Relaxed surfaces of PSi7Zr2Hf2 (C2/m)

Miller indices refer to the conventional cell with roughly a = 7.3 Å, b = 7.3 Å, c = 14.8 Å, beta = 90.3°. A slab's termination, or an adsorbate's site, needn't be the most stable one. Unless it was free, the lattice is the bulk crystal's, which may come from another functional.

A (001) slab (4 Hf, 2 P, 14 Si and 4 Zr atoms), relaxed in r2SCAN:
24
Lattice="5.1403 0 0 -0.0136 5.1403 0 0 0 28.6028" pbc="T T F"
P 0.47 0.471 7.565
Si 3.033 3.041 8.292
Zr 3.038 0.471 8.476
Zr 0.463 3.04 8.476
Si 1.744 1.748 10.631
Si 4.328 1.748 10.634
Si 1.736 4.333 10.634
Si 4.318 4.329 10.628
Hf 3.032 3.04 12.739
Hf 0.469 0.47 12.782
Si 3.039 0.468 13.522
Si 0.46 3.04 13.522
Si 4.321 1.754 15.081
Si 1.742 4.326 15.081
Hf 4.312 4.324 15.821
Hf 1.75 1.754 15.863
Si 0.464 0.465 17.975
Si 3.045 0.461 17.968
Si 0.453 3.046 17.968
Si 3.037 3.045 17.972
Zr 4.319 1.754 20.126
Zr 1.743 4.323 20.126
Si 1.748 1.753 20.311
P 4.311 4.323 21.038

A (001) slab with H added as an adsorbate (1 H, 8 Hf, 4 P, 28 Si and 8 Zr atoms), relaxed in r2SCAN with the first 24 atoms held:
49
Lattice="5.1267 5.1403 0 -5.1539 5.1403 0 0 0 28.6028" pbc="T T F"
P 0.47 0.471 6.315
P 0.456 5.612 6.315
Si -2.108 3.041 7.042
Si 3.033 3.041 7.042
Zr 0.463 3.04 7.226
Zr -2.115 5.611 7.226
Zr 3.025 5.611 7.226
Zr 0.449 8.18 7.226
Si -0.812 1.748 9.384
Si 1.744 1.748 9.381
Si -3.404 4.333 9.384
Si -0.823 4.329 9.378
Si 1.736 4.333 9.384
Si 4.318 4.329 9.378
Si -0.826 6.888 9.384
Si 1.73 6.889 9.381
Hf 0.469 0.47 11.532
Hf -2.109 3.04 11.489
Hf 3.032 3.04 11.489
Hf 0.455 5.61 11.532
Si 0.46 3.04 12.272
Si -2.115 5.609 12.272
Si 3.025 5.609 12.272
Si 0.447 8.18 12.272
Si -0.82 1.754 13.833
Si -3.398 4.325 13.833
Si 1.743 4.325 13.833
Si -0.834 6.895 13.833
Hf 1.749 1.754 14.605
Hf -0.827 4.325 14.567
Hf 4.313 4.324 14.562
Hf 1.735 6.894 14.607
Si 0.46 0.461 16.712
Si -2.105 3.044 16.709
Si 0.454 3.045 16.707
Si 3.042 3.05 16.71
Si -2.111 5.603 16.707
Si 0.452 5.607 16.71
Si 3.033 5.599 16.711
Si 0.437 8.188 16.711
Zr -0.824 1.792 18.861
Zr -3.36 4.321 18.861
Zr 1.706 4.325 18.861
Zr -0.833 6.858 18.861
Si 1.748 1.753 19.302
Si 1.735 6.894 19.361
P -0.828 4.323 19.689
P 4.312 4.323 19.842
H 4.311 4.323 21.261

A (001) slab with S added as an adsorbate (8 Hf, 4 P, 1 S, 28 Si and 8 Zr atoms), relaxed in r2SCAN with the first 24 atoms held:
49
Lattice="5.1267 5.1403 0 -5.1539 5.1403 0 0 0 28.6028" pbc="T T F"
P 0.47 0.471 6.315
P 0.456 5.612 6.315
Si -2.108 3.041 7.042
Si 3.033 3.041 7.042
Zr 0.463 3.04 7.226
Zr -2.115 5.611 7.226
Zr 3.025 5.611 7.226
Zr 0.449 8.18 7.226
Si -0.812 1.748 9.384
Si 1.744 1.748 9.381
Si -3.404 4.333 9.384
Si -0.823 4.329 9.378
Si 1.736 4.333 9.384
Si 4.318 4.329 9.378
Si -0.826 6.888 9.384
Si 1.73 6.889 9.381
Hf 0.469 0.47 11.532
Hf -2.109 3.04 11.489
Hf 3.032 3.04 11.489
Hf 0.455 5.61 11.532
Si 0.46 3.04 12.272
Si -2.115 5.609 12.272
Si 3.025 5.609 12.272
Si 0.447 8.18 12.272
Si -0.82 1.753 13.832
Si -3.393 4.321 13.837
Si 1.743 4.324 13.832
Si -0.831 6.891 13.837
Hf 1.748 1.753 14.605
Hf -0.821 4.32 14.585
Hf 1.738 6.891 14.599
Hf -0.84 9.463 14.573
Si -2.103 3.038 16.712
Si 0.455 3.043 16.748
Si -4.686 5.6 16.724
Si -2.11 5.602 16.708
Si 0.456 5.605 16.715
Si 3.03 5.602 16.719
Si -2.114 8.18 16.722
Si 0.446 8.18 16.685
Zr -0.85 6.898 18.85
Zr -0.806 1.68 18.896
Zr -3.401 4.34 18.85
Zr 1.818 4.309 18.896
Si 1.731 6.898 19.23
P -0.858 4.35 19.604
P 4.295 4.34 19.774
Si -3.387 6.876 19.801
S -2.104 5.612 21.067

A (001) slab with S added as an adsorbate (8 Hf, 4 P, 1 S, 28 Si and 8 Zr atoms), relaxed in r2SCAN with the first 24 atoms held:
49
Lattice="5.1267 5.1403 0 -5.1539 5.1403 0 0 0 28.6028" pbc="T T F"
P 0.47 0.471 6.315
P 0.456 5.612 6.315
Si -2.108 3.041 7.042
Si 3.033 3.041 7.042
Zr 0.463 3.04 7.226
Zr -2.115 5.611 7.226
Zr 3.025 5.611 7.226
Zr 0.449 8.18 7.226
Si -0.812 1.748 9.384
Si 1.744 1.748 9.381
Si -3.404 4.333 9.384
Si -0.823 4.329 9.378
Si 1.736 4.333 9.384
Si 4.318 4.329 9.378
Si -0.826 6.888 9.384
Si 1.73 6.889 9.381
Hf 0.469 0.47 11.532
Hf -2.109 3.04 11.489
Hf 3.032 3.04 11.489
Hf 0.455 5.61 11.532
Si 0.46 3.04 12.272
Si -2.115 5.609 12.272
Si 3.025 5.609 12.272
Si 0.447 8.18 12.272
Si -0.82 1.754 13.831
Si -3.398 4.325 13.831
Si 1.743 4.326 13.834
Si -0.833 6.895 13.834
Hf 1.747 1.752 14.607
Hf -0.828 4.324 14.575
Hf 4.316 4.327 14.582
Hf 1.736 6.895 14.6
Si -2.106 3.043 16.72
Si 0.456 3.049 16.718
Si 3.034 3.043 16.713
Si -2.107 5.605 16.718
Si 0.453 5.608 16.692
Si 3.029 5.607 16.71
Si 0.445 8.185 16.71
Si 0.458 0.46 16.752
Zr -0.815 1.823 18.895
Zr -3.329 4.331 18.894
Zr 1.738 4.306 18.853
Zr -0.853 6.889 18.853
Si 1.725 6.883 19.258
P 4.289 4.3 19.605
Si 1.757 1.763 19.785
P -0.849 4.303 19.779
S 3.025 3.032 21.056

A (001) slab (8 Hf, 4 P, 28 Si and 8 Zr atoms), relaxed in r2SCAN with the first 24 atoms held:
48
Lattice="5.1267 5.1403 0 -5.1539 5.1403 0 0 0 28.6028" pbc="T T F"
P 0.47 0.471 6.315
P 0.456 5.612 6.315
Si -2.108 3.041 7.042
Si 3.033 3.041 7.042
Zr 0.463 3.04 7.226
Zr -2.115 5.611 7.226
Zr 3.025 5.611 7.226
Zr 0.449 8.18 7.226
Si -0.812 1.748 9.384
Si 1.744 1.748 9.381
Si -3.404 4.333 9.384
Si -0.823 4.329 9.378
Si 1.736 4.333 9.384
Si 4.318 4.329 9.378
Si -0.826 6.888 9.384
Si 1.73 6.889 9.381
Hf 0.469 0.47 11.532
Hf -2.109 3.04 11.489
Hf 3.032 3.04 11.489
Hf 0.455 5.61 11.532
Si 0.46 3.04 12.272
Si -2.115 5.609 12.272
Si 3.025 5.609 12.272
Si 0.447 8.18 12.272
Si -0.82 1.755 13.832
Si -3.397 4.325 13.832
Si 1.743 4.324 13.832
Si -0.834 6.895 13.832
Hf 1.748 1.753 14.61
Hf -0.827 4.325 14.566
Hf 4.314 4.325 14.566
Hf 1.735 6.893 14.61
Si 0.463 0.464 16.717
Si -2.102 3.046 16.714
Si 0.454 3.045 16.716
Si 3.038 3.046 16.715
Si -2.11 5.602 16.716
Si 0.45 5.604 16.717
Si 3.03 5.602 16.716
Si 0.44 8.185 16.716
Zr -0.822 1.755 18.871
Zr -3.397 4.323 18.872
Zr 1.743 4.323 18.871
Zr -0.835 6.895 18.871
Si 1.749 1.753 19.023
Si 1.735 6.893 19.021
P -0.828 4.323 19.783
P 4.312 4.323 19.782
